Relaxed crystal structures

Fe2SiS4 (Pnma), relaxed in r2SCAN:
{"group": "Pnma", "cell": {"a": 12.31, "b": 7.134, "c": 5.802}, "sites": [["Fe", "4a", 0, 0, 0], ["Fe", "4c", 0.2283, 0.25, 0.4886], ["Si", "4c", 0.4122, 0.25, 0.9092], ["S", "4c", 0.0717, 0.25, 0.7396], ["S", "4c", 0.4083, 0.25, 0.2741], ["S", "8d", 0.1661, 0.5144, 0.2518]]}

Fe2SnS4 (Pnma), relaxed in r2SCAN:
{"group": "Pnma", "cell": {"a": 12.572, "b": 7.288, "c": 6.09}, "sites": [["Fe", "4a", 0, 0, 0], ["Fe", "4c", 0.2302, 0.25, 0.4943], ["Sn", "4c", 0.411, 0.25, 0.9296], ["S", "4c", 0.0835, 0.25, 0.7508], ["S", "4c", 0.4093, 0.25, 0.3231], ["S", "8d", 0.169, 0.4925, 0.242]]}

Mn2SnS4 (Pnma), relaxed in r2SCAN:
{"group": "Pnma", "cell": {"a": 12.883, "b": 7.493, "c": 6.236}, "sites": [["Mn", "4a", 0, 0, 0], ["Mn", "4c", 0.2282, 0.25, 0.4949], ["Sn", "4c", 0.4096, 0.25, 0.9254], ["S", "4c", 0.0773, 0.25, 0.75], ["S", "4c", 0.4076, 0.25, 0.3062], ["S", "8d", 0.1686, 0.5014, 0.242]]}
